Relaxed structures: P-421c Pd4Se(110) on Cc Ga2Se3(010)

2 cells of Pd4Se(110) on 2 of Ga2Se3(010), with [1-10] along [101]; the film is strained by +4.6% and −4.5% in the plane and +0.5% along its normal. The learned potential PET-MAD placed the film on the substrate, for up to three pairs of terminations. DFT then relaxed up to 6 Å on each side of the interface, with the rest of the substrate held and the rest of the film rigid, and the same atoms of each slab alone.

The interface (32 Ga, 64 Pd and 64 Se atoms), relaxed in r2SCAN+rVV10:
160
Lattice="4.5158 6.3271 0 -8.7997 6.3271 0 0 0 50.4" pbc="T T F"
Se -4.457 5.337 6.907
Se 2.2 5.337 6.907
Se 0.116 2.292 7.059
Se -2.026 8.619 7.059
Ga -2.509 6.401 7.515
Ga 4.149 6.401 7.515
Se -5.508 8.562 8.892
Se 1.149 8.563 8.892
Ga -1.055 2.98 8.995
Ga -5.377 6.078 8.975
Ga 1.281 6.078 8.975
Ga -3.197 9.307 8.995
Se -1.085 5.409 9.18
Se -3.227 11.736 9.18
Ga -4.388 3.164 10.918
Ga -6.529 9.491 10.918
Se 0.042 2.112 11.009
Se -4.313 5.493 10.991
Se 2.345 5.493 10.991
Se -2.1 8.439 11.009
Ga -1.078 3.166 12.916
Se -7.608 5.497 12.872
Se -0.95 5.497 12.872
Se -5.435 8.437 12.852
Se 1.223 8.437 12.852
Ga -3.22 9.493 12.916
Se -4.448 5.426 14.734
Se 2.21 5.426 14.734
Ga -2.104 6.135 14.809
Ga -4.246 12.462 14.809
Ga -6.504 9.298 14.881
Ga 0.154 9.298 14.881
Se -0.048 2.263 14.957
Se -2.19 8.59 14.957
Se -3.208 2.333 16.819
Se -1.035 5.274 16.838
Ga -5.478 6.329 16.774
Ga 1.18 6.329 16.774
Se -5.35 8.66 16.819
Se -3.177 11.601 16.838
Se 0.121 2.333 18.705
Se -4.364 5.274 18.685
Se 2.294 5.274 18.685
Ga -2.149 6.329 18.749
Ga 4.509 6.329 18.749
Se -2.021 8.66 18.705
Ga -1.033 2.971 20.642
Se -5.519 8.59 20.567
Se 1.139 8.59 20.567
Ga -3.175 9.298 20.642
Ga -5.433 6.135 20.714
Ga 1.225 6.135 20.714
Se -1.119 5.426 20.789
Se -3.261 11.754 20.789
Ga 2.251 3.166 22.607
Ga 0.109 9.493 22.607
Se 0.036 2.11 22.671
Se -4.279 5.497 22.651
Se 2.379 5.497 22.651
Se -2.106 8.437 22.671
Se -0.987 5.465 24.477
Se -5.409 8.39 24.471
Se 1.187 8.438 24.543
Ga -1.099 3.132 24.594
Se -7.562 5.5 24.585
Ga -3.202 9.509 24.577
Se 2.202 5.48 26.277
Ga -6.575 9.378 26.346
Ga -2.146 6.117 26.399
Se -0.053 2.22 26.615
Se -2.196 8.576 26.617
Ga 0.128 9.36 26.561
Ga -4.192 12.328 26.582
Se -4.495 5.483 26.691
Se -5.441 8.565 28.321
Se -1.008 5.41 28.457
Se -3.171 2.548 28.574
Ga 1.787 5.304 28.656
Se -3.264 11.911 28.785
Ga -4.357 5.381 29.219
Pd -3.59 9.581 29.635
Pd -0.733 9.415 29.837
Pd 0.531 6.924 29.927
Pd 2.044 3.357 30.045
Pd -2.385 6.76 30.025
Pd 3.564 5.689 30.326
Pd -4.992 7.435 30.537
Pd -0.425 4.383 30.672
Pd -0.293 1.789 31.595
Pd -2.979 2.741 31.573
Pd -4.648 5.009 31.712
Pd -7.325 5.837 31.671
Se -2.236 9.746 31.796
Se 2.118 6.723 32.019
Se -2.25 5.153 32.127
Se -6.746 8.273 32.144
Pd -4.698 9.731 32.456
Pd 1.473 4.359 32.617
Pd -0.32 6.601 32.616
Pd -3.024 7.524 32.608
Pd 3.952 6.046 33.539
Pd -0.474 9.228 33.517
Pd -1.126 3.541 33.553
Pd -5.582 6.708 33.633
Pd -3.335 5.112 34.337
Pd 1.783 7.647 34.327
Pd -2.66 10.767 34.27
Pd 1.057 1.974 34.361
Pd 1.927 4.957 35.244
Pd -0.72 5.904 35.239
Pd -2.473 8.121 35.244
Pd -5.12 9.068 35.239
Se -0.129 3.563 35.79
Se -4.529 6.727 35.79
Se -0.074 8.309 35.793
Se -4.473 11.473 35.793
Pd -0.78 1.16 36.339
Pd -2.531 3.377 36.336
Pd -5.18 4.324 36.339
Pd -6.931 6.541 36.336
Pd 1.738 2.927 37.262
Pd -2.662 6.091 37.262
Pd 1.126 6.735 37.262
Pd -3.274 9.899 37.262
Pd -0.465 4.507 38.054
Pd 3.326 5.155 38.053
Pd -4.865 7.67 38.054
Pd -1.074 8.318 38.053
Pd -0.363 1.82 39.003
Pd -3.02 2.758 39.001
Pd -4.763 4.983 39.003
Pd -7.42 5.922 39.001
Se -2.347 5.128 39.516
Se 2.137 6.743 39.515
Se -6.747 8.291 39.516
Se -2.262 9.906 39.515
Pd 1.469 4.363 40.025
Pd -0.316 6.526 40.027
Pd -2.93 7.527 40.025
Pd -4.716 9.689 40.027
Pd -1.136 3.659 41.046
Pd 3.918 6.07 41.045
Pd -5.536 6.822 41.046
Pd -0.482 9.234 41.045
Pd 1.083 2.18 41.753
Pd -3.316 5.343 41.753
Pd 1.623 7.599 41.753
Pd -2.777 10.763 41.753
Pd 1.897 4.941 42.7
Pd -0.716 5.938 42.708
Pd -2.503 8.104 42.7
Pd -5.116 9.101 42.708
Se -0.115 3.61 43.4
Se -4.515 6.773 43.4
Se -0.117 8.278 43.404
Se -4.517 11.441 43.404
Pd -0.802 1.187 43.52
Pd -2.567 3.38 43.514
Pd -5.202 4.351 43.52
Pd -6.967 6.543 43.514

The strained slab of P-421c Pd4Se(110) alone (64 Pd and 16 Se atoms), relaxed in r2SCAN+rVV10:
80
Lattice="4.5158 6.3271 0 -8.7997 6.3271 0 0 0 26.88" pbc="T T F"
Pd 1.896 3.308 6.73
Pd -2.505 6.471 6.73
Pd 0.79 6.465 6.727
Pd -3.61 9.629 6.726
Pd -0.565 4.263 7.38
Pd 3.504 5.324 7.384
Pd -4.964 7.427 7.38
Pd -0.896 8.487 7.384
Pd -0.269 1.672 8.097
Pd -2.863 2.703 8.094
Pd -4.669 4.836 8.096
Pd -7.263 5.866 8.094
Se -2.348 5.133 8.698
Se 2.111 6.732 8.699
Se -6.747 8.297 8.698
Se -2.288 9.896 8.699
Pd 1.439 4.357 9.32
Pd -0.332 6.542 9.317
Pd -2.96 7.521 9.32
Pd -4.731 9.706 9.317
Pd -1.126 3.503 10.194
Pd 4.048 6.084 10.194
Pd -5.525 6.667 10.193
Pd -0.352 9.248 10.194
Pd 1.123 1.959 10.989
Pd -3.277 5.122 10.989
Pd 1.83 7.611 10.994
Pd -2.57 10.774 10.993
Pd 1.952 4.922 11.899
Pd -0.695 5.869 11.895
Pd -2.448 8.086 11.899
Pd -5.095 9.033 11.895
Se -0.104 3.528 12.445
Se -4.504 6.692 12.445
Se -0.049 8.274 12.448
Se -4.449 11.437 12.448
Pd -0.756 1.125 12.994
Pd -2.506 3.342 12.991
Pd -5.156 4.289 12.994
Pd -6.906 6.505 12.991
Pd 1.763 2.892 13.917
Pd -2.637 6.055 13.917
Pd 1.15 6.7 13.917
Pd -3.249 9.863 13.917
Pd -0.441 4.471 14.709
Pd 3.35 5.119 14.707
Pd -4.841 7.635 14.709
Pd -1.05 8.283 14.707
Pd -0.338 1.784 15.657
Pd -2.996 2.723 15.656
Pd -4.738 4.948 15.657
Pd -7.395 5.886 15.656
Se -2.323 5.092 16.171
Se 2.162 6.707 16.17
Se -6.723 8.256 16.171
Se -2.238 9.871 16.17
Pd 1.494 4.328 16.68
Pd -0.292 6.49 16.682
Pd -2.906 7.491 16.68
Pd -4.692 9.654 16.682
Pd -1.112 3.623 17.701
Pd 3.943 6.035 17.7
Pd -5.512 6.787 17.701
Pd -0.457 9.198 17.7
Pd 1.108 2.145 18.408
Pd -3.292 5.308 18.408
Pd 1.648 7.564 18.407
Pd -2.752 10.727 18.407
Pd 1.922 4.906 19.355
Pd -0.692 5.903 19.363
Pd -2.478 8.069 19.355
Pd -5.092 9.066 19.363
Se -0.09 3.574 20.055
Se -4.49 6.738 20.055
Se -0.092 8.242 20.059
Se -4.492 11.406 20.059
Pd -0.778 1.152 20.175
Pd -2.543 3.345 20.169
Pd -5.178 4.316 20.175
Pd -6.942 6.508 20.169

The interface (32 Ga, 64 Pd and 64 Se atoms), relaxed in r2SCAN+rVV10:
160
Lattice="4.5158 6.3271 0 -8.7997 6.3271 0 0 0 50.4" pbc="T T F"
Se -4.457 5.337 6.89
Se 2.2 5.337 6.89
Se 0.116 2.292 7.043
Se -2.026 8.619 7.043
Ga -2.509 6.401 7.498
Ga 4.149 6.401 7.498
Se -5.508 8.562 8.875
Se 1.149 8.563 8.875
Ga -1.055 2.98 8.978
Ga -5.377 6.078 8.959
Ga 1.281 6.078 8.959
Ga -3.197 9.307 8.978
Se -1.085 5.409 9.163
Se -3.227 11.736 9.163
Ga -4.388 3.164 10.902
Ga -6.529 9.491 10.902
Se 0.042 2.112 10.992
Se -4.313 5.493 10.974
Se 2.345 5.493 10.974
Se -2.1 8.439 10.992
Se -5.435 8.437 12.835
Se 1.223 8.437 12.835
Ga -1.078 3.166 12.9
Se -7.608 5.497 12.855
Se -0.95 5.497 12.855
Ga -3.22 9.493 12.9
Se -4.448 5.426 14.717
Se 2.21 5.426 14.717
Ga -2.104 6.135 14.793
Ga -4.246 12.462 14.793
Se -0.048 2.263 14.94
Se -2.19 8.59 14.94
Ga -6.504 9.298 14.864
Ga 0.154 9.298 14.864
Se -3.208 2.333 16.802
Se -1.035 5.274 16.822
Ga -5.478 6.329 16.757
Ga 1.18 6.329 16.757
Se -5.35 8.66 16.802
Se -3.177 11.601 16.822
Se 0.121 2.333 18.688
Se -4.364 5.274 18.668
Se 2.294 5.274 18.668
Ga -2.149 6.329 18.732
Ga 4.509 6.329 18.732
Se -2.021 8.66 18.688
Se -5.519 8.59 20.55
Se 1.139 8.59 20.55
Ga -1.033 2.971 20.625
Ga -3.175 9.298 20.625
Ga -5.433 6.135 20.697
Ga 1.225 6.135 20.697
Se -1.119 5.426 20.772
Se -3.261 11.754 20.772
Ga 2.251 3.166 22.59
Se -4.279 5.497 22.634
Se 2.379 5.497 22.634
Ga 0.109 9.493 22.59
Se 0.036 2.11 22.654
Se -2.106 8.437 22.654
Ga -1.07 3.208 24.549
Se -7.481 5.471 24.539
Se -1.088 5.54 24.506
Se -5.451 8.412 24.513
Se 1.242 8.418 24.467
Ga -3.239 9.479 24.582
Se 2.17 5.414 26.085
Ga 0.144 9.358 26.396
Ga -4.273 12.44 26.378
Ga -6.564 9.331 26.523
Se -0.105 2.258 26.58
Ga -2.088 6.101 26.559
Se -2.175 8.592 26.642
Se -4.436 5.423 26.739
Ga 1.445 6.056 28.303
Se -5.239 8.496 28.326
Se -0.857 5.268 28.507
Se 1.035 8.52 28.465
Se -3.731 11.724 28.588
Ga -5.107 5.1 29.166
Pd -6.603 6.912 29.681
Pd -1.069 9.063 29.734
Pd -1.753 3.356 29.938
Pd 3.116 5.889 30.006
Pd -1.153 6.457 30.739
Pd -3.894 7.123 30.7
Pd -5.511 9.455 30.658
Pd 0.679 4.241 30.843
Se -3.033 9.554 31.217
Se 1.09 1.918 31.429
Se -3.09 4.926 31.395
Se 1.271 6.609 31.421
Pd -5.594 4.848 31.689
Pd -3.639 12.087 31.815
Pd 0.654 8.951 31.923
Pd -1.236 1.635 32.043
Pd -1.226 4.372 32.841
Pd 2.552 4.971 32.783
Pd -5.732 7.513 32.784
Pd -1.888 8.07 32.772
Pd -4.053 9.746 33.474
Pd 0.935 2.801 33.647
Pd -3.502 5.928 33.577
Pd 0.345 6.6 33.647
Pd -1.467 10.511 34.408
Pd -3.323 3.219 34.527
Pd -7.754 6.376 34.483
Pd 2.919 7.291 34.62
Se -5.258 11.26 35.048
Se -0.944 3.418 35.11
Se -5.353 6.571 35.064
Se -0.894 8.183 35.07
Pd 1.117 4.801 35.603
Pd -1.532 5.747 35.606
Pd -3.282 7.964 35.603
Pd -5.932 8.911 35.606
Pd 0.258 1.831 36.529
Pd -4.142 4.995 36.529
Pd 0.987 7.514 36.529
Pd -3.413 10.678 36.529
Pd -1.942 3.415 37.319
Pd 3.183 5.93 37.321
Pd -6.342 6.578 37.319
Pd -1.217 9.094 37.321
Pd 0.671 4.164 38.241
Pd -1.082 6.381 38.245
Pd -3.729 7.328 38.241
Pd -5.482 9.544 38.245
Se 1.261 1.823 38.791
Se -3.139 4.987 38.791
Se 1.317 6.569 38.795
Se -3.083 9.733 38.795
Pd -1.14 1.623 39.248
Pd -5.54 4.787 39.248
Pd 0.733 8.913 39.25
Pd -3.667 12.076 39.25
Pd -1.514 4.331 40.512
Pd 2.463 5.239 40.514
Pd -5.914 7.494 40.512
Pd -1.937 8.403 40.514
Pd 0.715 2.936 40.869
Pd -3.684 6.1 40.869
Pd 0.095 6.734 40.874
Pd -4.305 9.898 40.874
Pd -2.048 1.658 41.765
Pd -4.099 3.449 41.767
Pd -6.448 4.822 41.765
Pd -8.499 6.612 41.767
Pd 0.435 4.899 42.812
Pd -1.849 6.362 42.82
Pd -3.965 8.063 42.812
Pd -6.249 9.526 42.82
Se -1.919 3.881 43.021
Se 2.757 5.762 43.013
Se -6.319 7.045 43.021
Se -1.642 8.926 43.013
Pd -0.001 2.315 43.519
Pd -4.401 5.479 43.519
Pd 0.456 7.612 43.514
Pd -3.944 10.776 43.514

The strained slab of P-421c Pd4Se(110) alone (64 Pd and 16 Se atoms), relaxed in r2SCAN+rVV10:
80
Lattice="4.5158 6.3271 0 -8.7997 6.3271 0 0 0 26.88" pbc="T T F"
Se -4.53 11.211 6.522
Se -5.066 5.039 6.822
Se 0.815 8.009 6.839
Pd -6.576 7.029 6.916
Se 0.311 2.119 7.161
Pd 2.153 6.083 7.176
Pd 0.134 4.448 7.416
Pd -1.182 6.854 7.44
Pd -3.912 7.178 7.397
Pd -6.02 9.578 7.402
Pd -2.764 4.719 7.521
Pd -3.038 9.638 7.575
Pd -1.858 2.283 8.4
Pd -0.236 9.407 8.527
Pd -4.309 12.594 8.546
Pd -6.292 5.339 8.911
Pd -5.465 7.933 9.515
Pd 2.17 4.818 9.568
Pd -1.104 4.916 9.64
Pd 0.575 7.035 9.596
Pd -2.367 7.893 9.572
Pd 0.683 2.509 9.657
Pd -3.77 5.608 9.91
Pd -3.96 10.15 10.007
Pd 3.012 7.245 10.944
Pd -3.194 3.169 10.98
Pd -7.6 6.393 11.07
Pd -1.415 10.269 11.149
Se -0.826 3.359 11.512
Se -0.771 7.968 11.47
Se 3.51 4.955 11.61
Se -5.234 6.575 11.575
Pd 1.115 4.793 12.108
Pd -1.534 5.74 12.111
Pd -3.285 7.957 12.108
Pd -5.934 8.903 12.111
Pd 0.256 1.824 13.035
Pd -4.144 4.987 13.035
Pd 0.984 7.507 13.034
Pd -3.416 10.67 13.034
Pd -1.944 3.407 13.825
Pd 3.18 5.923 13.826
Pd -6.344 6.571 13.825
Pd -1.22 9.086 13.826
Pd 0.668 4.157 14.746
Pd -3.732 7.32 14.746
Pd -1.085 6.373 14.751
Pd -5.485 9.537 14.751
Se 1.259 1.816 15.297
Se -3.141 4.98 15.297
Se 1.314 6.562 15.3
Se -3.085 9.725 15.3
Pd -1.142 1.616 15.754
Pd -5.542 4.779 15.754
Pd 0.73 8.905 15.755
Pd -3.67 12.069 15.755
Pd -1.516 4.324 17.017
Pd 2.461 5.232 17.02
Pd -5.916 7.487 17.017
Pd -1.939 8.396 17.02
Pd 0.713 2.929 17.375
Pd -3.687 6.092 17.375
Pd 0.093 6.727 17.379
Pd -4.307 9.89 17.379
Pd -2.051 1.651 18.27
Pd -4.101 3.442 18.272
Pd -6.451 4.814 18.27
Pd -8.501 6.605 18.272
Pd 0.433 4.892 19.317
Pd -1.852 6.355 19.325
Pd -3.967 8.055 19.317
Pd -6.251 9.518 19.325
Se -1.922 3.874 19.527
Se 2.755 5.755 19.519
Se -6.322 7.037 19.527
Se -1.645 8.918 19.519
Pd -0.003 2.308 20.024
Pd -4.403 5.471 20.024
Pd 0.453 7.605 20.02
Pd -3.946 10.768 20.02

The interface (32 Ga, 64 Pd and 64 Se atoms), relaxed in r2SCAN+rVV10:
160
Lattice="4.5158 6.3271 0 -8.7997 6.3271 0 0 0 50.4" pbc="T T F"
Se -4.457 5.337 6.591
Se 2.2 5.337 6.591
Se 0.116 2.292 6.744
Se -2.026 8.619 6.744
Ga -2.509 6.401 7.199
Ga 4.149 6.401 7.199
Se -5.508 8.562 8.576
Se 1.149 8.563 8.576
Ga -1.055 2.98 8.68
Ga -5.377 6.078 8.66
Ga 1.281 6.078 8.66
Ga -3.197 9.307 8.68
Se -1.085 5.409 8.865
Se -3.227 11.736 8.865
Ga -4.388 3.164 10.603
Ga -6.529 9.491 10.603
Se 0.042 2.112 10.693
Se -4.313 5.493 10.676
Se 2.345 5.493 10.676
Se -2.1 8.439 10.693
Se -5.435 8.437 12.537
Se 1.223 8.437 12.537
Ga -1.078 3.166 12.601
Se -7.608 5.497 12.557
Se -0.95 5.497 12.557
Ga -3.22 9.493 12.601
Se -4.448 5.426 14.419
Se 2.21 5.426 14.419
Ga -2.104 6.135 14.494
Ga -4.246 12.462 14.494
Se -0.048 2.263 14.641
Se -2.19 8.59 14.641
Ga -6.504 9.298 14.566
Ga 0.154 9.298 14.566
Se -3.208 2.333 16.503
Se -1.035 5.274 16.523
Ga -5.478 6.329 16.459
Ga 1.18 6.329 16.459
Se -5.35 8.66 16.503
Se -3.177 11.601 16.523
Se 0.121 2.333 18.389
Se -4.364 5.274 18.369
Se 2.294 5.274 18.369
Ga -2.149 6.329 18.433
Ga 4.509 6.329 18.433
Se -2.021 8.66 18.389
Ga -1.033 2.971 20.326
Se -5.519 8.59 20.251
Se 1.139 8.59 20.251
Ga -3.175 9.298 20.326
Ga -5.433 6.135 20.398
Ga 1.225 6.135 20.398
Se -1.119 5.426 20.474
Se -3.261 11.754 20.474
Ga 2.251 3.166 22.291
Se -4.279 5.497 22.335
Se 2.379 5.497 22.335
Ga 0.109 9.493 22.291
Se 0.036 2.11 22.356
Se -2.106 8.437 22.356
Se -0.915 5.5 24.204
Se -5.446 8.427 24.211
Se 1.207 8.44 24.208
Se -3.108 11.804 24.185
Ga -1.089 3.177 24.262
Ga -3.222 9.476 24.28
Se -4.371 5.474 26.031
Ga -4.263 12.437 26.126
Se 2.188 5.431 26.191
Ga -1.998 6.104 26.201
Ga -6.559 9.327 26.193
Ga 0.093 9.358 26.2
Se -0.067 2.238 26.297
Se -2.203 8.57 26.34
Se -3.082 2.278 28.01
Ga -5.468 6.33 28.012
Se -3.073 11.572 28.072
Se -1.071 5.159 28.204
Se -5.432 8.678 28.176
Ga 1.177 6.073 28.369
Pd -4.039 3.152 30.148
Se -4.564 5.596 30.231
Pd -8.446 6.285 30.175
Pd 2.191 7.173 30.294
Pd -2.212 10.335 30.26
Se -0.142 2.362 30.442
Pd -2.08 5.586 30.523
Pd -6.469 8.722 30.81
Se -4.535 10.146 30.91
Pd 0.683 4.747 30.976
Se -0.25 7.111 30.978
Pd -3.7 7.816 31.283
Pd -1.892 3.043 32.009
Pd -6.238 6.14 32.031
Pd 3.164 5.543 32.188
Pd -1.102 8.952 32.281
Pd 0.303 1.454 32.699
Pd -3.954 4.781 32.672
Pd 1.035 7.196 32.986
Pd -3.426 10.325 32.997
Pd -1.657 6.363 33.497
Pd -6.093 9.457 33.602
Pd 0.129 4.158 33.702
Pd -4.291 7.308 33.864
Se -2.284 4.015 34.276
Se -6.72 7.119 34.286
Se 2.151 5.495 34.378
Se -2.229 8.665 34.392
Pd -1.63 1.649 34.848
Pd -6.029 4.791 34.837
Pd 0.216 8.957 34.905
Pd -4.227 12.104 34.898
Pd 0.903 2.393 35.78
Pd -3.496 5.556 35.78
Pd 0.291 6.201 35.78
Pd -4.109 9.364 35.78
Pd -1.296 3.973 36.57
Pd 2.495 4.621 36.572
Pd -5.696 7.136 36.57
Pd -1.905 7.785 36.572
Pd -3.909 3.223 37.492
Pd -8.309 6.387 37.492
Pd 2.36 7.334 37.496
Pd -2.04 10.498 37.496
Se -0.1 2.401 38.042
Se -4.5 5.564 38.042
Se -0.039 7.146 38.046
Se -4.439 10.309 38.046
Pd 0.552 4.804 38.592
Pd -2.098 5.75 38.589
Pd -3.848 7.967 38.592
Pd -6.497 8.914 38.589
Pd -1.95 3.063 39.523
Pd 3.14 5.522 39.526
Pd -6.35 6.226 39.523
Pd -1.26 8.686 39.526
Pd 0.236 1.425 40.276
Pd -4.164 4.588 40.276
Pd 0.989 7.138 40.278
Pd -3.411 10.302 40.278
Pd 0.201 4.123 41.188
Pd -1.576 6.305 41.186
Pd -4.199 7.286 41.188
Pd -5.976 9.468 41.186
Se -2.25 3.962 41.824
Se 2.187 5.533 41.826
Se -6.65 7.126 41.824
Se -2.213 8.696 41.826
Pd -1.787 1.649 42.321
Pd -6.187 4.813 42.321
Pd 0.126 8.994 42.315
Pd -4.274 12.158 42.315
Pd 0.42 6.437 43.144
Pd -3.98 9.6 43.144
Pd 0.728 2.168 43.151
Pd -3.671 5.332 43.151
Pd -0.914 4.248 43.789
Pd 2.318 4.174 43.786
Pd -2.082 7.337 43.786
Pd -5.314 7.412 43.789

The strained slab of P-421c Pd4Se(110) alone (64 Pd and 16 Se atoms), relaxed in r2SCAN+rVV10:
80
Lattice="4.5158 6.3271 0 -8.7997 6.3271 0 0 0 26.88" pbc="T T F"
Pd -3.89 3.192 6.734
Pd -8.289 6.356 6.734
Pd 2.355 7.276 6.737
Pd -2.044 10.44 6.737
Se -0.102 2.433 6.804
Se -4.501 5.597 6.804
Se -0.112 7.083 6.806
Se -4.511 10.246 6.807
Pd 0.482 4.798 7.574
Pd -2.156 5.764 7.574
Pd -3.918 7.962 7.574
Pd -6.556 8.928 7.575
Pd -1.81 3.073 8.471
Pd 3.136 5.336 8.469
Pd -6.209 6.237 8.47
Pd -1.264 8.499 8.469
Pd 0.232 1.38 9.179
Pd -4.168 4.543 9.179
Pd 0.99 7.101 9.179
Pd -3.41 10.264 9.179
Pd 0.139 4.112 10.198
Pd -1.619 6.313 10.196
Pd -4.26 7.275 10.198
Pd -6.019 9.476 10.196
Se -2.317 3.943 10.703
Se 2.151 5.538 10.702
Se -6.717 7.106 10.703
Se -2.248 8.701 10.702
Pd 0.172 8.857 11.248
Pd -4.228 12.021 11.248
Pd -1.686 1.591 11.251
Pd -6.086 4.755 11.251
Pd 0.892 2.358 12.169
Pd -3.508 5.521 12.169
Pd 0.279 6.166 12.169
Pd -4.121 9.329 12.169
Pd -1.308 3.938 12.959
Pd 2.483 4.586 12.96
Pd -5.708 7.102 12.959
Pd -1.917 7.75 12.96
Pd -3.921 3.188 13.881
Pd -8.321 6.352 13.881
Pd 2.348 7.299 13.885
Pd -2.052 10.463 13.885
Se -0.111 2.366 14.431
Se -4.511 5.529 14.431
Se -0.051 7.111 14.434
Se -4.451 10.274 14.434
Pd 0.54 4.769 14.98
Pd -2.11 5.716 14.977
Pd -3.86 7.932 14.98
Pd -6.509 8.879 14.977
Pd -1.962 3.028 15.911
Pd 3.128 5.487 15.914
Pd -6.362 6.191 15.911
Pd -1.272 8.651 15.914
Pd 0.224 1.39 16.665
Pd -4.176 4.553 16.665
Pd 0.977 7.103 16.667
Pd -3.423 10.267 16.667
Pd 0.189 4.088 17.576
Pd -1.588 6.27 17.575
Pd -4.211 7.251 17.576
Pd -5.988 9.433 17.575
Se -2.262 3.927 18.213
Se 2.175 5.498 18.214
Se -6.662 7.091 18.213
Se -2.224 8.661 18.214
Pd -1.799 1.615 18.709
Pd -6.199 4.778 18.709
Pd 0.114 8.959 18.703
Pd -4.286 12.123 18.703
Pd 0.716 2.133 19.539
Pd -3.683 5.297 19.539
Pd 0.408 6.402 19.532
Pd -3.992 9.565 19.532
Pd 2.306 4.139 20.175
Pd -0.926 4.213 20.177
Pd -2.094 7.302 20.175
Pd -5.325 7.377 20.177
